Relaxed structures from a DFT study of interstitial H near the interface of amorphous Al2O3 on amorphous SiO2

They can include metastable forms and reference structures, such as a clean host or a free molecule. Learned potentials proposed many of the starting structures, and made any amorphous part.

A periodic cell (Al52HO148Si35, net moment 1 μB), relaxed in r2SCAN:
236
Lattice="11 0 0 0 11 0 0 0 24.3453" pbc="T T T"
Al 2.524 2.811 0.016
Al 2.187 8.868 -0.002
Al 5.447 1.025 0.09
O 0.968 1.984 0.189
Si 7.099 7.493 0.244
O 2.995 6.12 0.252
O 4.015 8.9 0.261
O 4.151 2.164 0.422
Si 8.878 5.261 0.411
Al 5.972 4.865 0.556
O 2.245 10.57 0.633
Al 0.56 0.354 0.843
Al 10.522 2.88 0.753
O 7.64 4.429 1.123
O 9.684 1.413 1.202
O 6.045 6.592 1.15
Al 9.876 7.839 1.199
O 8.104 8.377 1.22
O 1.822 8.117 1.58
Al 3.752 10.193 1.57
O 5.177 0.214 1.693
O 2.576 3.509 1.669
O 9.528 6.127 1.664
Al 2.379 6.438 1.828
O 5.413 4.124 2.029
Al 4.163 2.943 2.118
O 10.878 3.551 2.353
Al 8.555 1.286 2.532
O 10.533 8.535 2.621
O 0.559 10.882 2.581
O 1.19 5.543 2.796
Al 7.432 9.124 2.823
O 7.534 10.869 2.761
Al 10.343 5.167 2.92
Al 5.411 6.824 2.878
Al 1.27 9.229 2.911
O 7.133 2.32 3.024
Al 7.118 4.173 2.971
O 5.838 8.488 2.953
Al 1.533 3.678 3.083
O 3.662 6.528 3.101
Al 5.947 0.89 3.233
O 3.06 9.913 3.154
O 4.426 1.975 3.569
O 8.763 4.572 3.65
O 6.302 5.626 3.885
Al 0.282 0.911 3.97
O 9.576 1.431 3.974
O 1.58 2.066 3.952
O 8.408 8.384 4.073
O 2.878 4.062 4.225
O 10.405 6.29 4.402
Al 10.197 8.13 4.366
Al 3.067 5.74 4.641
O 0.976 8.627 4.572
O 5.551 10.841 4.641
Al 3.86 10.283 4.688
Al 3.163 2.365 4.94
H 0.28 6.212 4.892
O 10.73 3.467 5.425
Al 9.101 5.11 5.377
Al 9.36 2.376 5.454
O 0.193 10.96 5.485
O 2.987 0.572 5.556
O 3.56 8.795 5.605
Al 6.189 5.961 5.724
O 1.791 6.412 5.74
O 4.36 5.774 5.782
Al 7.865 8.218 5.8
O 7.983 6.382 5.875
O 8.236 3.621 5.976
Al 1.892 8.267 6.069
O 7.957 10.058 6.076
Al 6.468 0.029 6.212
O 6.101 7.725 6.216
O 9.801 8.36 6.192
Al 9.665 10.453 6.476
Al 1.588 0.234 6.575
O 6.477 1.669 6.594
O 3.459 3.043 6.622
O 10.207 5.511 6.745
O 9.439 1.261 6.776
Al 4.678 8.499 6.936
O 6.051 4.624 6.98
Al 7.019 3.172 7.145
Al 10.976 3.992 7.076
Al 4.293 4.603 7.236
O 5.569 9.992 7.241
O 1.684 9.657 7.348
O 1.215 1.57 7.657
O 1.538 4.369 7.688
Al 1.859 6.141 7.67
Al 9.76 6.914 7.691
Al 2.481 2.904 8.241
O 10.087 10.506 8.208
O 3.537 5.918 8.298
Al 10.48 1.352 8.353
O 10.076 3.157 8.374
O 0.369 6.908 8.499
O 8.702 8.145 8.527
O 3.998 8.812 8.584
O 8.614 5.716 8.741
O 7.292 3.312 8.942
O 4.211 3.635 8.934
Al 2.386 9.398 8.991
Al 5.669 9.659 9
Al 8.893 9.738 9.246
O 7.29 10.438 9.307
Al 8.909 4.072 9.352
Al 7.679 7.03 9.434
O 5.029 0.184 9.708
O 6.188 7.973 9.668
Al 5.764 3.669 9.841
O 1.892 2.765 9.928
O 2.391 10.878 9.965
Al 3.67 5.402 10.114
O 10.806 1.067 10.178
Al 0.666 6.867 10.25
O 1.775 5.479 10.252
O 1.856 8.229 10.304
O 5.576 5.322 10.381
Al 6.64 0.687 10.512
Al 1.564 1.267 10.802
O 8.27 1.273 10.91
O 9.72 4.191 10.89
O 9.476 9.902 10.854
O 5.886 2.437 11.121
O 3.98 6.909 11.13
Al 3.988 10.849 11.085
Si 9.621 0.452 11.21
O 7.75 6.759 11.161
O 10.299 7.266 11.189
Al 1.531 3.976 11.302
Al 5.823 7 11.253
Si 2.892 8.015 11.62
O 3.332 4.142 11.701
O 3.645 9.359 11.889
O 5.803 10.914 11.93
O 3.084 1.028 12.041
O 0.928 2.379 12.192
Si 9.037 7.093 12.158
O 7.561 4.006 12.268
Si 9.145 4.313 12.4
Si 6.415 2.972 12.621
O 0.894 4.943 12.646
O 10.155 0.652 12.723
O 1.974 7.388 12.776
O 5.992 7.761 12.835
O 9.245 5.772 13.066
O 8.566 8.269 13.159
Si 10.774 2.034 13.319
Si 3.694 4.029 13.299
O 9.715 3.218 13.412
O 5.297 3.861 13.38
Si 6.071 0.242 13.493
O 6.844 1.685 13.507
Si 1.644 5.993 13.578
Si 3.217 1.116 13.677
Si 7.074 8.416 13.827
O 3.083 2.693 14.021
O 3.078 5.327 14.054
O 6.862 10.019 14.146
O 4.627 0.506 14.171
O 2.09 0.194 14.373
O 0.71 6.425 14.803
O 0.165 1.773 14.86
O 7.068 7.728 15.296
Si 1.055 0.618 15.547
O 0.183 10.392 16.096
Si 0.028 6.494 16.241
O 9.825 5.426 16.456
O 10.417 7.97 16.509
O 1.907 1.221 16.763
Si 6.883 7.798 16.891
O 1.167 6.172 17.331
O 5.432 7.174 17.262
Si 10.715 9.365 17.255
O 7.075 9.373 17.38
O 8.177 1.145 17.608
O 7.848 6.711 17.609
O 1.656 3.604 17.732
Si 8.884 5.493 17.78
O 3.161 8.104 17.838
O 8.255 3.979 17.962
Si 1.89 2.066 18.117
O 9.454 9.936 18.068
Si 7.975 10.553 18.107
Si 1.879 5.104 18.287
O 3.454 5.514 18.286
Si 4.223 6.958 18.279
O 0.802 9.136 18.414
Si 8.066 2.486 18.585
O 3.313 1.919 18.882
Si 2.294 8.921 18.915
O 9.791 5.992 19.038
O 0.79 1.396 19.143
O 2.984 10.347 19.12
O 6.58 2.293 19.232
O 7.333 10.772 19.597
O 1.151 5.123 19.745
O 9.117 2.357 19.848
O 4.697 7.193 19.829
Si 3.427 0.665 19.904
Si 6.421 0.988 20.195
Si 10.712 5.622 20.317
O 2.328 8.078 20.303
O 4.923 0.477 20.367
Si 0.844 1.227 20.773
Si 3.658 7.507 21.045
O 9.748 4.596 21.123
O 2.399 0.924 21.155
Si 9.74 3.011 21.207
O 10.882 0.113 21.427
O 0.302 2.611 21.386
O 0.064 6.7 21.437
O 6.803 1.45 21.671
O 3.373 6.217 21.949
O 4.306 8.681 21.96
O 9.932 8.85 22.091
O 8.96 2.521 22.54
Si 0.052 7.788 22.598
Si 10.058 10.36 22.608
O 8.58 10.957 22.848
Si 7.849 1.393 22.873
O 1.53 8.397 22.858
O 2.597 3.971 23.124
Si 3.492 5.298 23.276
Si 4.986 9.228 23.287
O 5.154 10.797 23.283
O 5.061 4.883 23.486
O 6.378 8.431 23.544
O 8.007 6.337 23.867
O 10.561 7.32 24.069
O 10.784 10.298 24.06
O 7.033 1.681 24.238
O 9.962 4.263 24.208

A periodic cell (Al52HO148Si35, charge +1), relaxed in r2SCAN:
236
Lattice="11 0 0 0 11 0 0 0 24.3453" pbc="T T T"
Al 5.436 1.053 0.084
Al 2.503 2.844 0.058
O 0.963 1.997 0.216
Si 7.061 7.494 0.245
O 3.028 6.114 0.318
O 4.001 8.911 0.26
O 4.13 2.183 0.433
Si 8.861 5.275 0.414
Al 5.963 4.873 0.569
O 2.215 10.561 0.639
Al 0.534 0.362 0.837
Al 10.51 2.889 0.762
O 7.631 4.439 1.142
O 9.68 1.415 1.207
O 6.017 6.6 1.174
Al 9.846 7.858 1.164
O 8.07 8.383 1.216
Al 3.74 10.214 1.549
O 1.809 8.102 1.573
O 5.154 0.254 1.706
O 2.576 3.521 1.741
O 9.505 6.147 1.672
Al 2.373 6.434 1.875
Al 4.171 2.934 2.119
O 5.409 4.13 2.05
O 10.874 3.555 2.368
Al 8.552 1.277 2.531
O 10.502 8.567 2.584
O 0.553 10.894 2.58
O 1.163 5.563 2.847
Al 7.404 9.124 2.813
Al 1.26 9.244 2.85
O 7.518 10.87 2.763
Al 10.321 5.168 2.906
Al 5.387 6.827 2.907
O 7.139 2.323 3.042
Al 7.113 4.178 2.972
O 5.81 8.494 2.981
Al 1.51 3.69 3.142
O 3.054 9.923 3.141
Al 5.947 0.908 3.239
O 3.63 6.54 3.192
O 4.418 2.018 3.61
O 8.755 4.57 3.664
O 6.307 5.634 3.906
Al 0.292 0.9 3.979
O 9.577 1.396 3.981
O 1.59 2.054 3.98
O 8.388 8.377 4.061
Al 10.173 8.147 4.312
O 2.745 4.118 4.386
O 10.358 6.307 4.399
O 0.98 8.569 4.488
O 5.556 10.858 4.648
Al 3.873 10.293 4.658
Al 3.048 5.789 4.76
H 0.187 6.212 4.909
Al 3.153 2.371 4.972
Al 9.348 2.363 5.438
O 10.718 3.461 5.389
Al 9.107 5.103 5.384
O 0.226 10.899 5.479
O 2.992 0.54 5.577
O 3.565 8.8 5.592
Al 6.213 5.954 5.736
O 4.389 5.767 5.827
Al 7.879 8.219 5.789
O 8.013 6.384 5.923
O 8.263 3.623 6.005
Al 1.877 8.35 5.96
O 1.915 6.586 6.084
O 7.971 10.053 6.075
Al 6.489 0.033 6.208
O 6.12 7.732 6.173
O 9.834 8.372 6.159
Al 9.68 10.436 6.467
Al 1.601 0.167 6.585
O 6.524 1.666 6.608
O 3.52 2.997 6.657
O 10.271 5.507 6.734
O 9.487 1.247 6.758
Al 4.724 8.518 6.891
Al 10.968 3.945 7.044
O 6.08 4.627 7.008
Al 7.043 3.172 7.164
O 5.591 9.996 7.241
Al 4.322 4.588 7.262
O 1.683 9.524 7.336
O 1.25 1.492 7.671
O 1.545 4.252 7.651
Al 9.793 6.923 7.659
Al 1.824 5.959 7.898
Al 2.523 2.825 8.238
O 10.114 10.486 8.198
O 3.542 5.914 8.319
Al 10.504 1.325 8.354
O 10.099 3.132 8.367
O 0.437 6.997 8.463
O 8.725 8.141 8.503
O 3.977 8.765 8.511
O 8.684 5.716 8.743
O 7.329 3.317 8.951
O 4.237 3.636 8.951
Al 2.416 9.405 9.012
Al 5.694 9.635 8.992
Al 8.918 9.727 9.244
O 7.31 10.416 9.307
Al 8.949 4.063 9.354
Al 7.706 7.02 9.415
O 6.194 7.949 9.629
O 5.044 0.151 9.694
Al 5.803 3.669 9.843
O 1.903 2.75 9.913
O 2.414 10.891 9.939
Al 3.708 5.371 10.129
O 1.741 5.481 10.1
O 10.827 1.054 10.176
Al 0.661 6.909 10.256
O 1.878 8.236 10.303
O 5.599 5.318 10.383
Al 6.66 0.674 10.505
Al 1.577 1.265 10.813
O 8.288 1.264 10.898
O 9.774 4.181 10.883
O 9.501 9.898 10.851
O 5.897 2.423 11.103
O 7.753 6.766 11.144
O 3.982 6.894 11.124
Al 4.024 10.861 11.094
Si 9.638 0.448 11.211
Al 1.494 3.982 11.245
Al 5.839 6.997 11.244
O 10.28 7.287 11.164
O 3.303 4.179 11.65
Si 2.917 8.017 11.623
O 3.682 9.357 11.856
O 5.809 10.932 11.927
O 3.076 1.017 12.033
O 0.931 2.404 12.181
O 7.587 3.992 12.218
Si 9.03 7.103 12.153
Si 9.167 4.314 12.387
O 0.889 5.023 12.538
Si 6.427 2.978 12.598
O 10.174 0.661 12.718
O 1.975 7.421 12.769
O 5.994 7.774 12.815
O 9.247 5.777 13.043
O 8.559 8.273 13.154
Si 10.787 2.043 13.321
O 5.296 3.893 13.307
Si 3.69 4.045 13.253
O 9.735 3.233 13.411
Si 6.078 0.257 13.495
O 6.845 1.704 13.504
Si 1.63 6.013 13.547
Si 3.217 1.124 13.675
Si 7.066 8.423 13.828
O 3.093 2.71 13.976
O 3.06 5.333 14.006
O 6.866 10.03 14.134
O 4.629 0.519 14.16
O 2.092 0.207 14.369
O 0.683 6.403 14.768
O 0.18 1.782 14.857
O 7.039 7.734 15.289
Si 1.056 0.617 15.554
O 0.178 10.389 16.081
Si 0.022 6.481 16.223
O 9.815 5.419 16.434
O 10.426 7.963 16.485
O 1.909 1.212 16.769
Si 6.871 7.798 16.892
Si 10.712 9.357 17.242
O 1.173 6.15 17.294
O 5.427 7.172 17.276
O 7.066 9.372 17.375
O 8.174 1.14 17.604
O 7.847 6.709 17.587
O 1.647 3.59 17.736
Si 8.875 5.484 17.76
O 3.152 8.092 17.847
O 8.245 3.972 17.946
Si 1.886 2.055 18.129
O 9.448 9.925 18.05
Si 7.972 10.549 18.104
Si 1.877 5.096 18.274
O 3.452 5.502 18.277
Si 4.216 6.948 18.289
O 0.795 9.13 18.403
Si 8.06 2.483 18.579
O 3.309 1.912 18.892
Si 2.283 8.916 18.917
O 9.787 5.982 19.014
O 2.975 10.341 19.124
O 0.785 1.381 19.151
O 6.574 2.286 19.228
O 7.335 10.769 19.597
O 1.15 5.137 19.731
O 9.111 2.36 19.844
O 4.676 7.176 19.846
Si 3.424 0.655 19.912
Si 6.417 0.982 20.192
Si 10.705 5.625 20.296
O 2.308 8.077 20.309
O 4.921 0.463 20.369
Si 0.841 1.219 20.783
O 9.751 4.6 21.115
Si 3.638 7.513 21.054
O 2.396 0.915 21.164
Si 9.737 3.014 21.199
O 0.296 2.607 21.388
O 0.042 6.718 21.407
O 10.881 0.111 21.454
O 6.792 1.45 21.671
O 3.359 6.248 21.999
O 4.278 8.708 21.954
O 9.899 8.854 22.1
O 8.951 2.537 22.537
Si 0.021 7.784 22.583
Si 10.037 10.362 22.62
Si 7.84 1.411 22.87
O 1.497 8.389 22.865
O 8.568 10.974 22.867
O 2.563 4.007 23.173
Si 3.487 5.314 23.311
Si 4.966 9.241 23.279
O 5.136 10.81 23.301
O 5.052 4.876 23.5
O 6.349 8.428 23.539
O 7.965 6.332 23.875
O 10.52 7.291 24.048
O 10.751 10.282 24.083
O 7.021 1.708 24.238
O 9.95 4.273 24.227
Al 2.176 8.858 24.336

A periodic cell (Al52HO148Si35, charge -1), relaxed in r2SCAN:
236
Lattice="11 0 0 0 11 0 0 0 24.3453" pbc="T T T"
Al 2.187 8.831 0.006
Al 5.426 0.981 0.122
O 0.967 1.935 0.167
O 2.92 6.107 0.151
Si 7.139 7.456 0.205
O 4.018 8.851 0.261
Si 8.868 5.198 0.374
O 4.152 2.127 0.465
Al 5.953 4.806 0.532
O 2.252 10.531 0.637
Al 10.527 2.838 0.75
Al 0.569 0.315 0.855
O 7.622 4.365 1.063
O 6.087 6.543 1.096
O 9.68 1.374 1.203
Al 9.889 7.77 1.23
O 8.128 8.337 1.2
O 2.531 3.494 1.582
O 9.5 6.06 1.625
O 1.826 8.093 1.591
Al 3.745 10.128 1.595
O 5.189 0.114 1.684
Al 2.362 6.399 1.757
O 5.408 4.093 2.019
Al 4.087 2.997 2.225
O 10.848 3.506 2.349
Al 8.561 1.275 2.551
O 10.537 8.497 2.634
O 0.575 10.859 2.601
O 1.177 5.482 2.684
Al 5.471 6.8 2.802
Al 7.462 9.105 2.81
O 7.551 10.845 2.754
Al 10.302 5.14 2.931
O 3.74 6.456 2.927
O 5.868 8.461 2.903
O 7.107 2.271 3.008
Al 1.518 3.667 3.011
Al 7.101 4.118 2.959
Al 1.251 9.176 2.97
Al 5.94 0.823 3.214
O 3.054 9.852 3.178
O 4.425 1.861 3.541
O 8.726 4.457 3.634
O 6.28 5.603 3.871
Al 0.29 0.908 3.981
O 9.589 1.45 3.987
O 1.579 2.092 3.951
O 3.107 3.952 3.959
O 8.41 8.42 4.095
O 10.279 6.258 4.303
Al 3.265 5.622 4.444
Al 10.196 8.021 4.397
O 0.938 8.617 4.645
O 5.547 10.782 4.645
Al 3.846 10.224 4.715
H 0.959 6.201 4.756
Al 3.185 2.305 4.903
O 1.845 6.308 5.158
Al 9.141 5.2 5.33
Al 9.404 2.453 5.445
O 10.799 3.509 5.438
O 0.196 10.984 5.505
O 2.987 0.549 5.551
O 3.535 8.754 5.647
Al 6.188 5.975 5.724
O 4.341 5.787 5.771
O 7.95 6.398 5.845
Al 7.86 8.233 5.812
O 8.294 3.686 6.013
Al 1.888 8.05 6.127
O 7.952 10.082 6.107
Al 6.454 0.036 6.21
O 9.762 8.342 6.238
O 6.088 7.734 6.267
O 3.411 3.09 6.541
Al 9.661 10.499 6.472
Al 1.598 0.205 6.593
O 6.482 1.691 6.554
O 10.222 5.599 6.746
O 9.451 1.319 6.766
O 6.033 4.62 6.954
Al 4.656 8.506 6.972
Al 7.038 3.193 7.114
Al 0.027 4.111 7.063
Al 4.273 4.622 7.228
O 5.549 10.015 7.262
O 1.694 9.673 7.402
O 1.25 1.582 7.662
O 1.592 4.462 7.716
Al 9.777 6.985 7.709
Al 1.884 6.252 8.015
Al 2.491 2.931 8.208
O 10.077 10.568 8.208
Al 10.497 1.417 8.319
O 10.132 3.233 8.367
O 3.648 5.902 8.413
O 8.701 8.194 8.574
O 4.006 8.832 8.642
O 8.559 5.756 8.732
O 0.234 6.891 8.726
O 7.313 3.322 8.923
O 4.255 3.542 8.867
Al 2.383 9.426 9.007
Al 5.666 9.684 9.019
Al 8.897 9.791 9.244
Al 8.92 4.126 9.313
O 7.285 10.471 9.33
Al 7.689 7.077 9.461
O 5.029 0.208 9.735
O 6.191 7.999 9.721
Al 5.774 3.668 9.8
O 1.898 2.819 9.917
O 2.389 10.902 10.006
O 10.805 1.129 10.17
Al 3.725 5.448 10.191
O 1.815 5.565 10.238
O 5.588 5.305 10.436
Al 0.637 6.926 10.412
O 1.876 8.261 10.359
Al 6.641 0.712 10.53
Al 1.562 1.317 10.783
O 8.267 1.308 10.943
O 9.687 4.266 10.887
O 9.491 9.95 10.853
O 5.888 2.46 11.12
Al 3.976 10.882 11.097
Si 9.631 0.499 11.202
O 7.777 6.812 11.201
O 4.012 6.947 11.202
Al 1.534 4.024 11.267
Al 5.853 7.024 11.289
O 10.342 7.375 11.406
O 3.322 4.182 11.71
Si 2.919 8.062 11.664
O 3.096 1.085 12.047
O 3.654 9.411 11.95
O 5.812 10.939 11.956
O 0.938 2.439 12.185
O 7.544 4.035 12.297
Si 9.022 7.14 12.252
Si 9.121 4.355 12.402
Si 6.399 2.995 12.62
O 0.884 5.027 12.587
O 10.182 0.692 12.714
O 1.999 7.434 12.825
O 5.99 7.781 12.879
O 9.201 5.791 13.125
O 8.545 8.317 13.244
Si 10.784 2.079 13.305
Si 3.676 4.045 13.309
O 9.725 3.26 13.399
O 5.275 3.872 13.389
Si 6.057 0.276 13.516
O 6.83 1.719 13.528
Si 1.631 6.027 13.578
Si 3.206 1.145 13.679
Si 7.046 8.454 13.881
O 3.056 2.719 14.038
O 3.046 5.334 14.069
O 4.612 0.545 14.192
O 6.821 10.052 14.206
O 2.074 0.212 14.358
O 0.678 6.415 14.804
O 0.166 1.809 14.852
O 7.046 7.744 15.337
Si 1.039 0.636 15.53
O 0.158 10.413 16.08
Si 0.001 6.498 16.244
O 9.788 5.445 16.472
O 10.408 7.983 16.503
O 1.898 1.219 16.753
Si 6.855 7.802 16.927
Si 10.701 9.383 17.241
O 1.136 6.166 17.334
O 5.406 7.161 17.265
O 7.04 9.376 17.418
O 8.148 1.151 17.61
O 1.631 3.597 17.722
O 7.824 6.724 17.652
Si 8.861 5.503 17.806
O 3.128 8.09 17.822
O 8.229 3.987 17.975
Si 1.871 2.059 18.111
O 9.433 9.945 18.05
Si 7.954 10.561 18.117
Si 1.85 5.095 18.287
O 3.425 5.505 18.282
Si 4.192 6.949 18.276
O 0.788 9.158 18.401
Si 8.043 2.49 18.594
O 3.292 1.917 18.879
Si 2.279 8.921 18.904
O 0.769 1.384 19.127
O 9.774 5.991 19.061
O 2.988 10.341 19.091
O 6.556 2.296 19.241
O 7.327 10.782 19.61
O 1.126 5.102 19.743
O 9.1 2.352 19.845
O 4.675 7.196 19.815
Si 3.41 0.655 19.895
Si 6.403 0.99 20.207
Si 10.697 5.606 20.339
O 2.313 8.081 20.291
O 4.905 0.473 20.358
Si 0.817 1.204 20.76
Si 3.636 7.489 21.043
O 2.372 0.894 21.137
O 9.727 4.576 21.13
Si 9.721 2.989 21.216
O 10.846 0.091 21.391
O 0.284 2.59 21.374
O 0.069 6.672 21.459
O 6.78 1.446 21.68
O 3.349 6.159 21.882
O 4.303 8.636 21.97
O 9.939 8.823 22.088
O 8.939 2.482 22.534
Si 0.066 7.776 22.614
Si 10.049 10.339 22.599
O 1.545 8.393 22.843
O 8.561 10.921 22.821
Si 7.829 1.355 22.882
O 2.62 3.89 23.066
Si 3.466 5.249 23.224
Si 4.989 9.194 23.297
O 5.148 10.765 23.279
O 5.04 4.869 23.462
O 6.393 8.404 23.526
O 8.044 6.305 23.815
O 10.793 10.301 24.032
O 10.6 7.321 24.089
O 7.017 1.631 24.243
O 9.966 4.208 24.176
Al 2.543 2.744 24.329

A periodic cell (Al52HO148Si35, charge +1), relaxed in HSE06:
236
Lattice="11 0 0 0 11 0 0 0 24.3453" pbc="T T T"
Al 5.414 1.043 0.033
Al 2.484 2.809 0.017
O 0.901 2.038 0.215
O 3.835 8.967 0.21
O 3.068 6.058 0.347
Si 7.007 7.485 0.258
O 4.144 2.207 0.383
Si 8.748 5.214 0.38
Al 5.866 4.879 0.595
O 2.256 10.778 0.722
Al 10.473 2.898 0.82
Al 0.536 0.453 0.974
O 7.526 4.416 1.144
O 5.959 6.599 1.187
Al 9.822 7.775 1.162
O 8.054 8.345 1.215
O 9.75 1.384 1.365
O 1.756 8.211 1.499
Al 3.721 10.21 1.542
O 9.431 6.074 1.61
O 5.141 0.264 1.678
O 2.543 3.41 1.722
Al 2.348 6.55 1.814
Al 4.15 2.882 2.083
O 5.336 4.127 2.086
O 10.829 3.599 2.404
Al 8.535 1.26 2.619
O 10.486 8.507 2.572
O 1.141 5.61 2.703
O 0.54 10.89 2.679
Al 7.423 9.098 2.815
O 7.502 10.849 2.767
Al 10.243 5.213 2.921
Al 5.349 6.856 2.91
Al 1.22 9.227 2.871
O 7.084 2.295 3.003
Al 1.498 3.811 3.04
Al 7.053 4.165 2.968
O 5.813 8.51 2.973
O 3.049 9.915 3.139
Al 5.928 0.883 3.199
O 3.583 6.611 3.187
O 4.337 1.988 3.593
O 8.671 4.446 3.706
O 6.277 5.664 3.897
Al 0.197 0.862 4.073
O 9.476 1.345 4.122
O 1.414 2.156 4.087
O 8.399 8.391 4.08
O 2.678 4.158 4.35
O 10.2 6.249 4.316
Al 10.195 7.986 4.312
O 0.971 8.553 4.495
Al 3.849 10.351 4.631
Al 3.017 5.828 4.742
O 5.546 10.902 4.658
Al 3.097 2.405 4.942
H 0.505 2.851 5.115
Al 9.102 5.221 5.333
O 2.945 0.582 5.543
O 0.228 10.859 5.549
Al 9.042 2.17 5.644
O 10.705 3.137 5.613
O 3.568 8.88 5.589
Al 6.168 5.983 5.717
O 4.369 5.742 5.805
Al 7.885 8.206 5.781
Al 1.892 8.361 5.949
O 7.954 6.393 5.974
Al 6.596 0.045 6.132
O 1.982 6.621 6.097
O 8.018 10.006 6.112
O 7.056 1.722 6.224
O 8.489 3.741 6.235
O 6.094 7.783 6.151
O 9.845 8.31 6.196
Al 1.617 0.155 6.617
O 3.466 3.006 6.624
Al 9.736 10.309 6.565
O 10.31 5.497 6.696
O 9.515 1.109 6.925
O 6.048 4.562 6.92
Al 4.756 8.654 6.853
Al 7.111 3.228 7.153
Al 10.815 3.925 7.182
Al 4.298 4.556 7.236
O 5.636 10.135 7.24
O 1.732 9.514 7.35
Al 9.833 6.907 7.628
O 1.28 1.439 7.742
O 1.454 4.21 7.673
Al 1.794 5.925 7.788
Al 2.483 2.822 8.258
O 3.485 5.822 8.318
O 10.205 10.357 8.292
Al 10.542 1.234 8.439
O 10.069 3.039 8.498
O 0.459 6.942 8.46
O 8.78 8.078 8.549
O 4.05 8.808 8.488
O 8.682 5.626 8.734
O 7.269 3.251 8.941
O 4.23 3.542 8.907
Al 2.469 9.403 9.018
Al 5.752 9.627 8.991
Al 8.968 9.65 9.321
O 7.364 10.369 9.348
Al 8.899 3.995 9.422
Al 7.739 6.95 9.396
O 6.233 7.901 9.58
O 5.102 0.13 9.722
Al 5.745 3.604 9.853
O 1.907 2.731 9.953
O 2.47 10.881 9.958
Al 3.663 5.351 10.133
O 10.867 0.977 10.246
O 1.741 5.446 10.19
Al 0.684 6.879 10.244
O 5.564 5.266 10.347
O 1.902 8.217 10.273
Al 6.7 0.63 10.55
Al 1.611 1.238 10.851
O 8.321 1.235 10.92
O 9.736 4.146 10.932
O 9.502 9.861 10.935
O 5.919 2.397 11.138
O 7.759 6.691 11.123
O 3.992 6.88 11.078
O 10.288 7.24 11.142
Al 4.053 10.84 11.111
Al 5.841 6.957 11.175
Si 9.658 0.409 11.272
Al 1.509 3.951 11.298
Si 2.93 7.991 11.599
O 3.324 4.149 11.678
O 3.685 9.329 11.848
O 5.815 10.912 11.956
O 3.095 0.979 12.073
Si 9.035 7.059 12.127
O 0.944 2.364 12.218
O 7.586 3.971 12.29
Si 9.164 4.29 12.438
Si 6.431 2.949 12.639
O 0.9 4.951 12.614
O 1.983 7.369 12.723
O 5.98 7.779 12.71
O 10.168 0.647 12.78
O 9.258 5.765 13.056
O 8.543 8.24 13.101
O 5.302 3.86 13.346
Si 3.702 4.03 13.282
Si 10.798 2.028 13.36
Si 6.087 0.225 13.525
O 6.854 1.668 13.533
O 9.746 3.216 13.457
Si 1.644 5.993 13.557
Si 3.239 1.109 13.712
Si 7.043 8.379 13.75
O 3.11 2.694 14.002
O 3.077 5.326 14.025
O 6.863 9.973 14.125
O 4.647 0.498 14.196
O 2.128 0.212 14.441
O 0.7 6.449 14.755
O 0.197 1.777 14.893
O 6.961 7.597 15.156
Si 1.071 0.623 15.601
O 0.215 10.366 16.081
Si 0.013 6.488 16.197
O 9.827 5.394 16.374
O 10.411 7.96 16.494
O 1.856 1.235 16.848
Si 6.858 7.747 16.754
O 7.157 9.33 17.092
O 5.406 7.246 17.245
Si 10.727 9.35 17.242
O 1.171 6.183 17.26
O 8.124 1.124 17.528
O 7.798 6.639 17.456
Si 8.836 5.434 17.664
O 1.735 3.654 17.772
O 8.171 3.934 17.85
O 3.228 8.291 17.922
Si 7.948 10.5 17.922
O 9.451 9.95 18.006
Si 1.938 2.12 18.174
Si 1.892 5.179 18.27
O 3.442 5.637 18.263
Si 4.228 7.066 18.3
O 0.804 9.148 18.413
Si 8.075 2.449 18.528
O 3.392 1.915 18.855
O 9.726 5.951 18.921
Si 2.271 8.99 19.011
O 0.863 1.548 19.272
O 7.146 10.568 19.323
O 6.712 2.19 19.393
O 2.839 10.426 19.425
O 9.25 2.421 19.667
O 1.132 5.255 19.708
O 4.706 7.2 19.857
Si 3.45 0.783 20.012
Si 6.485 0.774 20.167
Si 10.66 5.718 20.215
O 2.304 8.02 20.308
O 4.94 0.546 20.461
Si 0.916 1.335 20.887
Si 9.626 3.086 21.103
O 9.808 4.656 21.064
Si 3.643 7.49 21.058
O 2.503 1.281 21.258
O 10.849 6.907 21.263
O 0.265 10.994 21.513
O 7.141 0.688 21.616
O 0.064 2.508 21.577
O 4.267 8.693 21.939
O 3.362 6.224 21.995
O 8.477 2.81 22.204
O 9.841 9.014 22.243
Si 10.932 7.827 22.558
Si 10.321 10.461 22.71
Si 7.909 1.425 22.794
O 1.431 8.371 22.843
O 9.169 0.478 23.136
O 2.526 4.005 23.166
Si 3.473 5.296 23.312
Si 4.867 9.245 23.293
O 5.035 10.813 23.279
O 5.031 4.838 23.486
O 6.262 8.465 23.62
O 7.869 6.304 23.864
O 10.437 7.258 23.996
O 6.989 1.67 24.093
O 9.783 4.148 24.201
O 0.085 10.196 24.166
Al 1.906 9.151 24.29
